Relaxed point defects in Ba2Te3Se3 (Cm)

Each is one defect in a periodic cell, named by the atoms that it adds and removes. Nearby atoms may have rearranged, and its site needn't be the most stable one. Unless it was free, the lattice is the bulk crystal's, which may come from another functional.

One interstitial Te atom (Ba12Se18Te19, charge -4), loosely relaxed in r2SCAN:
49
Lattice="0 10.9549 0 -10.8428 0 4.2309 0.0753 0 12.8786" pbc="T T T"
Te -0.062 5.458 0.701
Se -0.084 7.617 2.132
Te -2.289 10.925 2.089
Se -5.536 2.512 2.167
Se -0.107 3.332 2.158
Se -3.32 5.441 2.264
Te -5.423 5.49 3.889
Ba -2.802 8.018 4.241
Ba -8.328 8.45 4.194
Ba -8.266 2.573 4.283
Ba -2.921 2.93 4.297
Te -5.492 0.389 4.404
Se -5.564 8.981 5.706
Te -2.159 10.945 6.119
Se -5.556 2.403 6.257
Te -7.687 5.608 6.361
Se -8.53 0.037 6.518
Se -0.069 3.331 6.457
Se -3.319 5.566 6.506
Se -0.02 7.647 6.465
Te -10.701 10.931 8.016
Te -0.081 10.915 7.963
Te -5.451 5.607 8.089
Te -4.425 10.787 8.386
Ba -7.535 8.583 8.494
Ba -8.02 2.562 8.564
Ba -2.899 2.916 8.581
Ba -2.61 7.934 8.713
Te 0.048 5.405 9.235
Te -10.777 5.479 9.253
Se -5.509 2.618 10.615
Te -2.272 10.916 10.642
Se -0.079 3.295 10.695
Te -7.647 5.491 10.671
Se -0.039 7.549 10.731
Se -8.321 10.932 10.822
Se -3.291 5.394 10.9
Se -5.393 8.277 10.862
Te -5.568 10.923 10.896
Te 0.039 0.018 12.459
Te -5.431 5.398 12.509
Ba -8.118 8.309 12.844
Ba -8.021 2.593 12.89
Ba -3.004 2.795 12.89
Ba -2.866 8.022 12.919
Te -5.326 10.744 14.318
Se -5.473 8.217 14.828
Se -8.75 0.005 14.967
Te -7.623 5.449 15.07

One interstitial Te atom (Ba12Se18Te19, charge +3, atomic moments summing to 0.6 μB), loosely relaxed in r2SCAN:
49
Lattice="0 10.9549 0 -10.8428 0 4.2309 0.0753 0 12.8786" pbc="T T T"
Se -0.088 3.371 2.074
Se -0.036 7.571 2.233
Te -2.157 10.903 2.19
Se -3.296 5.389 2.271
Se -5.408 8.588 2.413
Te -5.379 5.435 3.85
Ba -8.331 2.611 4.154
Te -0.144 10.908 4.239
Ba -2.588 2.907 4.291
Ba -8.221 8.322 4.275
Te -10.795 10.901 4.275
Ba -2.715 7.978 4.395
Te -5.43 10.872 4.371
Te -10.805 5.525 4.914
Se -5.477 2.263 5.725
Se -8.888 0.022 6.201
Se -5.501 8.997 6.3
Te -2.087 0.004 6.413
Se 0.001 3.397 6.44
Te -7.585 5.478 6.412
Se 0.013 7.634 6.531
Se -3.327 5.464 6.567
Te -5.481 0.58 7.848
Te -5.406 5.512 8.146
Ba -8.508 2.641 8.423
Ba -8.19 8.392 8.53
Ba -2.431 2.98 8.578
Ba -2.69 7.995 8.668
Te -0.063 10.945 8.772
Te -10.766 5.558 9.253
Se -5.495 2.712 9.549
Te -2.174 10.936 10.633
Se -8.349 0.045 10.743
Te -5.736 0.033 10.666
Te -7.586 5.48 10.706
Se 0.022 3.402 10.758
Se -3.261 5.416 10.833
Se -0.004 7.595 10.809
Se -5.418 8.467 10.875
Te -5.356 5.346 12.448
Ba -8.213 2.657 12.871
Ba -2.612 2.921 12.916
Ba -8.119 8.27 12.933
Ba -2.668 7.861 12.977
Te -10.73 5.529 13.536
Te -5.25 10.655 13.662
Se -5.378 1.936 14.94
Te -7.503 5.423 14.989
Se -8.828 10.935 15.013

One interstitial Te atom (Ba12Se18Te19, charge +1, atomic moments summing to 0.6 μB), loosely relaxed in r2SCAN:
49
Lattice="0 10.9549 0 -10.8428 0 4.2309 0.0753 0 12.8786" pbc="T T T"
Te -2.257 0.045 1.892
Se 0.005 3.397 2.132
Se -0.052 7.494 2.111
Se -3.317 5.426 2.152
Te -5.431 5.405 3.773
Ba -3.129 8.024 4.104
Ba -8.185 2.617 4.202
Ba -8.263 8.311 4.22
Ba -2.783 2.91 4.274
Te -10.771 5.448 4.645
Te -0.034 9.057 4.676
Te -5.392 0.054 4.834
Se 0.033 3.264 6.329
Te -7.553 5.471 6.332
Se -5.44 8.857 6.267
Se -8.575 0.074 6.375
Se -5.334 2.115 6.368
Se -3.255 5.494 6.444
Te -2.058 10.947 6.439
Se 0.041 7.292 6.842
Te -10.761 0.581 7.591
Te -5.315 5.438 8.071
Ba -2.749 8.067 8.545
Ba -7.65 8.382 8.533
Ba -7.928 2.638 8.565
Ba -2.616 2.926 8.569
Te -10.754 5.397 9.162
Te -5.197 0.029 9.258
Te -7.497 5.5 10.621
Se 0.038 7.511 10.63
Te -2.055 10.901 10.621
Se -5.314 2.149 10.694
Se 0.063 3.242 10.708
Se -3.239 5.487 10.71
Se -5.29 8.874 10.745
Se -8.567 0.07 10.798
Te -10.651 0.013 12.38
Te -5.289 5.464 12.378
Ba -8.066 2.611 12.827
Ba -2.602 2.951 12.814
Ba -2.575 7.987 12.809
Ba -8.057 8.404 12.804
Te -10.719 5.363 13.414
Te -5.225 0.017 13.541
Te -7.512 5.475 14.865
Se -5.462 8.81 14.908
Se -5.386 2.131 14.988
Se -8.587 10.936 15.012
Te -10.677 10.909 16.546

One interstitial Te atom (Ba12Se18Te19, charge +5, atomic moments summing to 0.6 μB), loosely relaxed in r2SCAN:
49
Lattice="0 10.9549 0 -10.8428 0 4.2309 0.0753 0 12.8786" pbc="T T T"
Se -0.106 3.369 2.095
Te -2.135 10.894 2.231
Se -3.299 5.395 2.301
Se -0.03 7.557 2.266
Se -5.401 8.593 2.4
Te -5.361 5.422 3.877
Ba -8.42 2.625 4.203
Te -5.482 10.904 4.159
Ba -2.507 2.928 4.34
Ba -8.261 8.277 4.289
Te -10.814 10.906 4.286
Te -0.16 10.886 4.27
Ba -2.699 7.965 4.43
Te -10.805 5.52 4.943
Se -5.463 2.3 5.527
Se -8.9 10.942 6.217
Se -5.524 9.144 6.288
Te -2.085 0.002 6.441
Se 0.032 3.401 6.484
Te -7.579 5.444 6.498
Se 0.024 7.616 6.548
Se -3.347 5.404 6.671
Te -5.602 0.61 7.592
Te -5.402 5.389 8.248
Ba -8.6 2.625 8.449
Ba -2.293 2.958 8.637
Ba -8.307 8.368 8.572
Ba -2.567 7.977 8.718
Te -0.069 10.908 8.799
Se -5.444 2.953 9.225
Te -10.775 5.544 9.272
Te -5.768 0.057 10.537
Te -2.198 10.934 10.638
Se -5.448 8.529 10.68
Se -8.362 0.071 10.752
Se 0.039 3.438 10.827
Te -7.559 5.431 10.788
Se 0.041 7.609 10.835
Se -3.266 5.434 10.876
Te -5.337 5.374 12.523
Ba -8.257 2.646 12.937
Ba -2.601 2.918 12.956
Ba -2.605 7.89 13.006
Ba -8.105 8.29 12.954
Te -5.204 10.578 13.511
Te -10.687 5.539 13.579
Se -5.389 1.828 14.852
Te -7.483 5.411 15.03
Se -8.865 10.915 15.053

One interstitial Te atom (Ba12Se18Te19, charge -1, atomic moments summing to 0.6 μB), relaxed in r2SCAN:
49
Lattice="0 10.9549 0 -10.8428 0 4.2309 0.0753 0 12.8786" pbc="T T T"
Te -2.253 10.927 1.934
Se -0.047 3.313 2.088
Se -0.02 7.562 2.117
Se -3.269 5.444 2.248
Se -5.513 8.449 2.294
Te -5.38 5.455 3.851
Te 0.011 10.933 3.948
Ba -8.15 2.57 4.221
Ba -2.762 2.817 4.21
Ba -2.72 8.067 4.233
Ba -8.211 8.351 4.244
Te -10.762 5.428 4.875
Te -5.336 10.865 4.876
Se -5.404 2.081 6.293
Te -7.555 5.44 6.339
Se -8.834 10.945 6.291
Se 0.005 3.331 6.382
Se -3.237 5.448 6.391
Se 0.026 7.573 6.41
Se -5.421 8.788 6.388
Te -1.989 10.927 6.353
Te -5.306 5.454 8.022
Ba -8.184 2.424 8.485
Ba -2.72 2.903 8.49
Ba -2.699 7.998 8.509
Ba -8.22 8.498 8.497
Te -5.377 10.944 8.897
Te -10.744 5.453 9.167
Se -5.434 2.162 10.324
Se -5.474 8.762 10.29
Te -1.874 10.94 10.318
Te -7.548 5.458 10.535
Se 0.018 3.34 10.645
Se -3.24 5.474 10.709
Se 0.049 7.584 10.655
Se -8.405 10.952 10.841
Te -5.346 5.474 12.306
Te -10.554 10.917 12.337
Te -3.959 10.87 12.544
Te -0.004 10.923 12.49
Ba -8.037 2.639 12.76
Ba -2.665 3.02 12.847
Ba -7.996 8.317 12.776
Ba -2.564 7.845 12.891
Te -10.72 5.457 13.42
Te -5.942 10.931 14.399
Se -5.459 2.499 14.978
Te -7.524 5.467 14.955
Se -8.724 10.943 15.08

One interstitial Te atom (Ba12Se18Te19, charge -3, atomic moments summing to 0.6 μB), loosely relaxed in r2SCAN:
49
Lattice="0 10.9549 0 -10.8428 0 4.2309 0.0753 0 12.8786" pbc="T T T"
Te -0.051 5.471 0.699
Te -2.245 0.009 2.096
Se -0.105 3.339 2.148
Se -0.081 7.615 2.147
Se -3.32 5.452 2.212
Te -5.41 5.475 3.824
Ba -8.306 2.516 4.246
Ba -8.334 8.469 4.238
Ba -2.842 2.926 4.26
Ba -2.789 8.005 4.264
Te -5.484 0.1 4.619
Se -5.571 8.804 5.947
Se -5.564 2.239 6.101
Te -2.092 10.951 6.112
Te -7.689 5.511 6.319
Se -0.047 3.338 6.429
Se -3.321 5.503 6.487
Se -0.018 7.63 6.486
Se -8.527 0.018 6.559
Te -10.721 10.915 8.037
Te -0.055 10.941 8.028
Te -5.459 5.508 8.057
Te -4.276 10.893 8.373
Ba -8.041 2.578 8.569
Ba -2.768 2.985 8.637
Ba -7.735 8.484 8.563
Ba -2.692 7.913 8.704
Te -10.765 5.496 9.245
Se -5.505 2.662 10.607
Te -2.237 10.933 10.624
Te -5.663 0.017 10.732
Se -0.081 3.328 10.709
Te -7.643 5.51 10.7
Se -0.05 7.578 10.738
Se -5.412 8.321 10.799
Se -8.459 10.952 10.816
Se -3.301 5.451 10.938
Te 0.037 0.002 12.486
Te -5.437 5.453 12.533
Ba -8.058 2.616 12.861
Ba -2.969 2.805 12.862
Ba -2.876 8.091 12.909
Ba -8.075 8.342 12.875
Te -10.776 5.45 13.485
Te -5.333 10.882 14.046
Se -8.768 0.009 14.964
Se -5.463 2.451 15.01
Te -7.623 5.449 15.046
Se -5.448 8.422 14.994

One interstitial Se atom (Ba12Se19Te18, charge +2), loosely relaxed in r2SCAN:
49
Lattice="0 10.9549 0 -10.8428 0 4.2309 0.0753 0 12.8786" pbc="T T T"
Te -2.129 10.926 2.019
Se -0.072 3.328 2.105
Se -3.33 5.457 2.149
Se -0.058 7.566 2.105
Se -5.498 2.065 2.161
Se -5.504 8.836 2.156
Te -5.402 5.437 3.754
Te -0.021 10.919 3.925
Ba -8.276 2.742 4.129
Ba -8.284 8.171 4.129
Ba -2.778 2.939 4.266
Ba -2.744 7.956 4.266
Te -10.838 5.442 4.861
Te -5.612 10.929 5.269
Se -8.177 10.938 5.92
Te -1.966 10.917 6.078
Te -7.587 5.449 6.334
Se -0.02 3.328 6.384
Se -3.303 5.459 6.43
Se 0.004 7.557 6.401
Se -5.368 2.197 6.474
Se -5.382 8.705 6.464
Te -5.372 5.44 8.069
Ba -8.301 2.635 8.439
Ba -8.31 8.258 8.444
Se -3.455 10.931 8.433
Ba -2.625 3.049 8.576
Ba -2.604 7.858 8.569
Te -10.791 5.442 9.159
Te -5.879 10.922 9.574
Te -7.549 5.454 10.576
Se -5.401 2.153 10.743
Se 0.018 3.354 10.704
Se 0.033 7.539 10.713
Se -8.556 10.927 10.741
Te -1.978 10.928 10.747
Se -3.246 5.46 10.783
Se -5.397 8.746 10.751
Te -5.358 5.438 12.351
Ba -8.066 2.598 12.782
Ba -8.065 8.291 12.777
Te -10.639 10.921 12.813
Ba -2.704 2.918 12.882
Ba -2.679 7.99 12.876
Te -10.695 5.444 13.454
Te -5.291 10.924 13.575
Te -7.504 5.45 14.844
Se -8.866 10.93 14.845
Te -10.708 10.925 16.962

One interstitial Se atom (Ba12Se19Te18, charge +4), loosely relaxed in r2SCAN:
49
Lattice="0 10.9549 0 -10.8428 0 4.2309 0.0753 0 12.8786" pbc="T T T"
Te -2.155 0.03 2.033
Se -3.285 5.372 2.026
Se -0.01 7.577 2.119
Se -5.458 2.021 2.241
Ba -8.206 2.556 4.217
Ba -2.678 2.805 4.222
Ba -2.778 8.266 4.211
Ba -8.056 8.559 4.228
Te -5.421 5.543 4.335
Te -10.669 5.506 4.847
Te -5.35 0.05 4.906
Se -3.416 5.53 6.246
Te -2.138 0.045 6.341
Se -5.445 2.193 6.302
Se -10.776 3.423 6.349
Te -7.571 5.546 6.281
Se -8.753 0.067 6.365
Se -0.065 3.377 6.391
Se -0.017 7.657 6.386
Se -5.419 8.929 6.443
Te -10.811 0.031 8.024
Te -5.442 5.537 8.184
Ba -8.079 2.488 8.482
Ba -2.814 2.865 8.509
Ba -2.726 8.146 8.475
Ba -8.097 8.619 8.476
Te -5.318 0.208 9.115
Te 0.021 5.514 9.091
Te -10.528 5.513 9.281
Te -7.647 5.585 10.323
Te -2.065 0.003 10.55
Se 0.022 3.387 10.533
Se -8.711 0.039 10.668
Se -5.387 2.241 10.729
Se -3.204 5.624 10.728
Se -5.37 9.061 10.653
Se -5.21 6.36 11.747
Te -10.79 10.945 12.318
Ba -8.352 2.489 12.736
Ba -2.247 2.738 12.73
Ba -2.441 8.189 12.792
Ba -8.165 8.516 12.781
Te -5.295 10.939 13.272
Te -5.232 4.445 13.682
Se -5.358 8.854 14.776
Te -7.513 5.485 14.919
Se -10.601 7.523 14.92
Se -8.634 0.051 14.989
Te -10.722 10.922 16.565

One interstitial Se atom (Ba12Se19Te18, charge -2), loosely relaxed in r2SCAN:
49
Lattice="0 10.9549 0 -10.8428 0 4.2309 0.0753 0 12.8786" pbc="T T T"
Te -2.185 10.935 1.942
Se -0.067 3.325 2.057
Se -0.049 7.573 2.095
Se -5.469 8.442 2.23
Se -3.31 5.478 2.255
Te -5.41 5.455 3.886
Ba -8.125 2.605 4.16
Ba -2.864 2.814 4.153
Ba -2.778 8.049 4.248
Ba -8.157 8.334 4.249
Te -10.812 5.451 4.845
Te -5.406 10.707 4.787
Se -5.431 1.982 6.196
Se -0.005 3.322 6.332
Se -8.763 10.936 6.312
Te -2.011 10.917 6.315
Te -7.586 5.397 6.357
Se -3.25 5.392 6.417
Se 0.013 7.57 6.385
Se -5.392 8.694 6.513
Te -5.327 5.396 8.041
Te -10.791 10.913 8.113
Ba -8.153 2.426 8.465
Ba -2.709 2.846 8.473
Ba -2.697 7.993 8.511
Ba -8.18 8.458 8.509
Te -5.369 10.899 8.958
Te -10.777 5.456 9.131
Se -5.408 2.126 10.376
Se -5.427 8.763 10.427
Te -7.577 5.482 10.513
Te -1.965 10.927 10.455
Se 0.005 3.341 10.615
Se -3.251 5.481 10.683
Se 0.041 7.596 10.675
Se -8.473 10.946 10.836
Te -5.363 5.503 12.266
Te -10.62 10.919 12.35
Te 0.063 10.919 12.447
Ba -8.001 2.63 12.755
Ba -2.732 2.977 12.812
Ba -7.857 8.4 12.849
Se -3.951 10.944 12.76
Ba -2.726 7.972 12.88
Te -10.709 5.483 13.42
Te -5.748 0.117 14.551
Se -5.432 2.701 14.741
Se -8.612 0.009 15.032
Te -7.557 5.52 14.972

One interstitial Se atom (Ba12Se19Te18, charge -4), loosely relaxed in r2SCAN:
49
Lattice="0 10.9549 0 -10.8428 0 4.2309 0.0753 0 12.8786" pbc="T T T"
Te -0.065 5.465 0.574
Se -0.111 3.336 2.044
Se -0.111 7.618 2.028
Se -5.433 8.281 2.125
Se -5.445 2.586 2.197
Se -3.32 5.454 2.179
Te -2.392 10.943 2.157
Te -5.393 5.448 3.811
Ba -8.18 8.351 4.124
Ba -8.176 2.584 4.171
Ba -2.837 2.916 4.245
Ba -2.835 8.048 4.192
Te 0.024 5.474 4.828
Te -5.396 0.067 5.183
Te -7.684 5.485 6.234
Te -2.109 0.011 6.332
Se -0.028 3.345 6.28
Se -0.007 7.621 6.271
Se -5.464 8.663 6.288
Se -8.622 0.013 6.367
Se -3.223 5.515 6.397
Se -5.405 2.354 6.514
Te -5.385 5.473 7.87
Te -10.736 10.953 7.922
Ba -8.149 8.372 8.43
Ba -8.116 2.588 8.485
Ba -2.684 2.968 8.504
Ba -2.628 8.034 8.466
Te -5.29 0.014 9.519
Se -5.378 8.323 10.101
Se -5.365 2.648 10.241
Te -2.131 10.934 10.46
Se -8.573 0.004 10.648
Te -7.625 5.479 10.648
Se 0.005 3.305 10.722
Se -0.001 7.63 10.691
Se -3.212 5.493 10.803
Te -5.343 5.466 12.328
Te -10.662 10.94 12.301
Se -5.113 10.929 12.259
Ba -7.526 8.496 12.646
Ba -7.534 2.438 12.699
Ba -2.954 8.236 12.718
Ba -3.017 2.725 12.751
Te -10.664 5.456 13.522
Te -7.586 5.455 14.922
Se -8.205 10.939 14.955
Te -5.363 10.905 14.953
Te -10.747 10.946 16.423

One interstitial Se atom (Ba12Se19Te18, charge +3, atomic moments summing to 0.6 μB), loosely relaxed in r2SCAN:
49
Lattice="0 10.9549 0 -10.8428 0 4.2309 0.0753 0 12.8786" pbc="T T T"
Te 0.001 5.445 0.626
Te -2.133 10.951 2.014
Se -0.075 3.336 2.104
Se -0.058 7.584 2.084
Se -5.505 2.066 2.167
Se -3.348 5.455 2.168
Se -5.497 8.842 2.171
Te -5.422 5.44 3.755
Te -0.025 10.898 3.918
Ba -8.27 2.758 4.144
Ba -8.257 8.155 4.139
Ba -2.787 2.932 4.258
Ba -2.733 7.972 4.258
Te -5.622 10.937 5.267
Se -8.187 10.93 5.906
Te -1.914 10.93 6.104
Te -7.607 5.453 6.349
Se -0.033 3.328 6.382
Se -3.331 5.46 6.405
Se -0.004 7.554 6.399
Se -5.378 2.195 6.483
Se -5.366 8.72 6.472
Te -5.385 5.444 8.067
Ba -8.305 2.63 8.438
Ba -8.314 8.277 8.433
Se -3.433 10.922 8.432
Ba -2.653 3.081 8.555
Ba -2.624 7.816 8.558
Te -10.799 5.441 9.16
Te -5.875 10.929 9.592
Te -7.557 5.428 10.579
Se -5.37 2.16 10.745
Se -0.009 3.337 10.707
Se 0.021 7.52 10.706
Se -8.527 10.926 10.738
Te -1.93 10.853 10.702
Se -3.264 5.462 10.799
Se -5.377 8.751 10.752
Te -5.377 5.456 12.351
Ba -8.038 2.599 12.778
Ba -8.034 8.294 12.773
Te -10.597 10.911 12.804
Ba -2.715 2.921 12.899
Ba -2.705 7.97 12.906
Te -10.711 5.426 13.459
Te -5.287 10.925 13.585
Te -7.514 5.454 14.843
Se -8.854 10.934 14.849
Te -10.706 0.022 16.946

One interstitial Se atom (Ba12Se19Te18, charge +1, atomic moments summing to 0.6 μB), loosely relaxed in r2SCAN:
49
Lattice="0 10.9549 0 -10.8428 0 4.2309 0.0753 0 12.8786" pbc="T T T"
Se -0.039 3.338 2.114
Se -0.022 7.565 2.108
Te -2.062 10.931 2.071
Se -3.295 5.462 2.151
Te -5.363 5.458 3.765
Ba -8.154 2.529 4.222
Ba -8.165 8.387 4.219
Ba -2.817 2.895 4.271
Ba -2.791 8.009 4.274
Te -5.385 10.933 4.823
Te -10.765 5.444 4.865
Te 0.019 5.451 4.917
Te -1.901 10.924 6.18
Se -5.46 2.115 6.273
Te -7.565 5.444 6.289
Se -5.476 8.79 6.255
Se -0.03 3.336 6.376
Se -0.011 7.567 6.394
Se -3.298 5.462 6.453
Se -8.527 10.943 6.494
Te -5.372 5.436 8.068
Te -10.665 10.906 8.063
Se -3.638 10.915 8.361
Ba -8.233 2.698 8.482
Ba -8.244 8.208 8.475
Ba -2.672 3.02 8.579
Ba -2.633 7.872 8.59
Te -5.972 10.915 9.602
Se 0.015 3.33 10.703
Te -7.549 5.441 10.657
Se 0.032 7.548 10.721
Te -2.042 10.922 10.666
Se -5.453 2.149 10.781
Se -3.24 5.455 10.824
Se -5.448 8.745 10.811
Se -8.614 10.931 10.785
Te -5.342 5.438 12.417
Te -10.706 10.923 12.566
Ba -8.13 2.601 12.839
Ba -8.129 8.291 12.842
Ba -2.65 2.887 12.892
Ba -2.633 8.017 12.891
Te -10.73 5.437 13.472
Te -5.266 10.924 13.534
Te -7.513 5.435 14.941
Se -8.782 10.932 14.892
Se -5.377 2.099 14.966
Se -5.374 8.811 14.975
Te -10.714 10.918 16.806

One interstitial Se atom (Ba12Se19Te18, charge -1, atomic moments summing to 0.6 μB), loosely relaxed in r2SCAN:
49
Lattice="0 10.9549 0 -10.8428 0 4.2309 0.0753 0 12.8786" pbc="T T T"
Te -2.198 10.947 1.935
Se -0.06 3.33 2.071
Se -0.043 7.572 2.087
Se -3.292 5.45 2.219
Se -5.495 8.459 2.211
Te -5.387 5.453 3.827
Ba -8.162 2.573 4.216
Ba -2.758 2.833 4.211
Ba -2.723 8.064 4.219
Ba -8.199 8.333 4.229
Te -10.803 5.446 4.846
Te -5.342 10.892 4.876
Te -2.011 0.004 6.332
Se -5.403 2.085 6.313
Te -7.579 5.457 6.339
Se -8.771 10.938 6.326
Se 0.004 3.332 6.364
Se -3.245 5.453 6.402
Se 0.023 7.572 6.385
Se -5.418 8.803 6.368
Te -5.325 5.44 8.021
Te -10.816 10.915 8.125
Ba -8.15 2.442 8.494
Ba -2.722 2.891 8.498
Ba -2.708 8.015 8.511
Ba -8.18 8.468 8.498
Te -5.334 10.935 9.015
Te -10.75 5.453 9.142
Se -5.409 2.147 10.428
Se -5.434 8.768 10.414
Te -1.919 10.934 10.422
Te -7.558 5.461 10.533
Se 0.006 3.334 10.638
Se -3.254 5.466 10.704
Se 0.03 7.582 10.653
Se -8.476 10.947 10.82
Te -5.355 5.454 12.301
Te -10.605 10.906 12.346
Te 0.054 10.929 12.473
Se -3.881 10.914 12.675
Ba -8.046 2.627 12.767
Ba -2.728 2.961 12.829
Ba -8.033 8.312 12.771
Ba -2.69 7.933 12.85
Te -10.732 5.455 13.417
Te -5.851 10.926 14.249
Se -5.446 2.466 14.984
Te -7.541 5.465 14.952
Se -8.64 10.934 15.044

One interstitial Se atom (Ba12Se19Te18, charge -3, atomic moments summing to 0.6 μB), loosely relaxed in r2SCAN:
49
Lattice="0 10.9549 0 -10.8428 0 4.2309 0.0753 0 12.8786" pbc="T T T"
Te -0.051 5.471 0.569
Se -0.114 3.334 2.025
Se -0.098 7.609 2.039
Se -5.446 8.323 2.135
Te -2.345 0.013 2.18
Se -5.434 2.622 2.182
Se -3.321 5.48 2.17
Te -5.394 5.468 3.806
Ba -8.182 2.597 4.16
Ba -2.813 2.928 4.227
Ba -2.808 8.031 4.207
Ba -8.193 8.331 4.157
Te -5.328 10.919 5.133
Te -2.1 0.001 6.331
Se -0.002 3.345 6.283
Te -7.663 5.459 6.263
Se -0.002 7.609 6.296
Se -5.427 2.227 6.407
Se -3.214 5.477 6.42
Se -5.451 8.643 6.381
Se -8.651 10.943 6.359
Te -5.365 5.475 7.911
Te -10.753 10.93 7.925
Ba -8.182 2.564 8.447
Ba -2.612 2.932 8.485
Ba -2.635 8.029 8.495
Ba -8.168 8.362 8.458
Te -10.811 5.477 9.066
Te -5.302 10.919 9.372
Se -5.387 2.573 10.155
Se -5.4 8.394 10.218
Te -2.135 0.011 10.466
Se -8.588 0.007 10.643
Te -7.597 5.458 10.633
Se 0.011 3.319 10.692
Se 0.024 7.637 10.682
Se -3.228 5.491 10.788
Se -5.102 0.146 12.321
Te -5.342 5.498 12.344
Te -10.673 10.939 12.296
Ba -7.575 2.467 12.69
Ba -7.638 8.487 12.701
Ba -2.934 2.764 12.765
Ba -2.951 8.236 12.751
Te -10.65 5.47 13.503
Te -7.584 5.472 14.911
Te -5.41 10.952 14.88
Se -8.26 10.949 15.004
Te -10.755 10.938 16.426

Ba in place of one Te atom (Ba13Se18Te17, charge +2), loosely relaxed in r2SCAN:
48
Lattice="0 10.9549 0 -10.8428 0 4.2309 0.0753 0 12.8786" pbc="T T T"
Te -0.063 5.467 0.652
Te -2.179 0.002 2.048
Se -0.091 3.343 2.097
Se -3.314 5.484 2.078
Se -0.078 7.605 2.095
Se -5.525 2.041 2.38
Se -5.537 8.936 2.399
Te -5.386 5.468 3.644
Te 0.004 10.932 3.888
Ba -8.464 2.719 4.098
Ba -8.477 8.24 4.105
Ba -2.66 3.051 4.224
Ba -2.633 7.901 4.206
Ba -5.46 10.951 5.23
Te -7.744 5.464 6.14
Te -2.001 10.95 6.083
Se -8.542 0.013 6.215
Se -3.044 5.486 6.373
Se -5.306 2.721 6.835
Se -5.328 8.235 6.833
Te -5.329 5.468 7.505
Ba -8.172 2.534 8.495
Ba -2.553 8.081 8.547
Ba -8.178 8.437 8.497
Ba -2.555 2.886 8.566
Te -10.692 5.471 9.143
Te -5.297 0.007 9.315
Te -7.491 5.464 10.461
Se -10.798 3.354 10.597
Se -10.79 7.591 10.606
Te -2.176 0.003 10.66
Se -0.028 3.377 10.682
Se -3.238 5.489 10.678
Se -0.013 7.582 10.667
Se -8.679 0.014 10.818
Se -5.404 2.102 10.803
Se -5.407 8.864 10.787
Te -5.325 5.484 12.201
Te 0.003 -0.001 12.472
Te -10.691 10.95 12.529
Ba -8.067 2.68 12.744
Ba -2.776 2.914 12.816
Ba -2.746 8.052 12.798
Ba -8.059 8.298 12.753
Te -10.716 5.472 13.427
Te -5.327 10.952 13.663
Se -8.892 0.01 14.764
Te -7.539 5.483 14.853

Ba in place of one Te atom (Ba13Se18Te17, charge +4), loosely relaxed in r2SCAN:
48
Lattice="0 10.9549 0 -10.8428 0 4.2309 0.0753 0 12.8786" pbc="T T T"
Te -2.334 10.916 1.841
Se -0.084 3.393 2.106
Se -3.427 5.457 2.092
Se -0.005 7.513 2.1
Te -5.486 5.461 3.81
Ba -2.959 3.01 4.238
Ba -2.966 7.909 4.235
Ba -8.194 2.518 4.321
Ba -8.211 8.495 4.324
Ba 0.023 10.922 4.367
Te -0.011 5.459 4.528
Te -10.784 5.445 4.79
Te -5.355 10.94 4.892
Se -0.027 3.289 6.02
Se 0.005 7.652 6.021
Te -7.519 5.507 6.292
Se -5.406 8.808 6.294
Se -5.364 2.089 6.353
Se -8.619 0.027 6.483
Se -3.282 5.442 6.502
Te -2.381 10.912 6.672
Te -5.363 5.488 8.108
Te -0.009 0.043 8.315
Ba -7.789 2.614 8.542
Ba -2.635 7.966 8.549
Ba -7.757 8.363 8.531
Ba -2.647 2.935 8.577
Te -5.204 0.018 9.363
Te -7.607 5.51 10.646
Te -2.088 10.906 10.639
Se 0.006 3.381 10.706
Se -3.368 5.46 10.728
Se 0.008 7.584 10.679
Se -5.356 2.128 10.797
Se -5.309 8.862 10.778
Se -8.657 0.015 10.864
Te -5.416 5.518 12.404
Ba -8.237 2.658 12.783
Ba -2.633 3.035 12.795
Ba -2.604 7.91 12.79
Ba -8.228 8.336 12.807
Te -10.754 5.47 13.467
Te -4.897 0.001 13.806
Te -7.588 5.495 14.936
Se -8.705 0.032 15.016
Se -5.477 2.162 14.964
Se -5.509 8.803 14.957
Te -10.735 0.038 16.66

Ba in place of one Te atom (Ba13Se18Te17, charge -2), loosely relaxed in r2SCAN:
48
Lattice="0 10.9549 0 -10.8428 0 4.2309 0.0753 0 12.8786" pbc="T T T"
Te -0.1 5.472 0.636
Te -2.106 0.007 1.939
Se -0.111 3.369 2.113
Se -0.089 7.585 2.126
Se -3.361 5.488 2.158
Te -5.422 5.464 3.851
Te -0.168 10.946 4.081
Ba -8.417 2.847 4.265
Ba -2.716 3.068 4.298
Ba -2.68 7.886 4.281
Ba -8.421 8.114 4.257
Ba -5.695 10.949 4.324
Te -2.466 10.949 5.753
Se -8.543 0.013 6.254
Se -0.002 3.331 6.417
Se 0.005 7.621 6.432
Te -7.5 5.478 6.479
Se -5.295 2.117 6.607
Se -3.26 5.483 6.619
Se -5.339 8.824 6.613
Te -5.308 5.482 8.307
Te 0.037 0.004 8.381
Ba -7.974 2.458 8.53
Ba -2.684 2.715 8.516
Ba -2.681 8.241 8.497
Ba -8.029 8.482 8.528
Te -5.276 10.931 8.576
Te -10.745 5.473 9.221
Se -8.837 0.01 10.579
Se -5.372 8.965 10.647
Te -1.817 0.001 10.723
Se -5.345 1.994 10.661
Se -0.005 3.356 10.693
Te -7.546 5.479 10.674
Se -3.271 5.483 10.69
Se 0.007 7.593 10.698
Te -5.306 5.471 12.374
Ba -8.128 2.364 12.837
Ba -2.803 2.867 12.795
Ba -2.8 8.09 12.787
Ba -8.16 8.606 12.828
Te -5.33 0.012 12.964
Te -10.715 5.472 13.46
Se -5.375 8.85 14.721
Se -5.355 2.116 14.753
Te -7.522 5.48 14.881
Se -8.347 0.01 15.403
Te -10.522 10.951 17.006
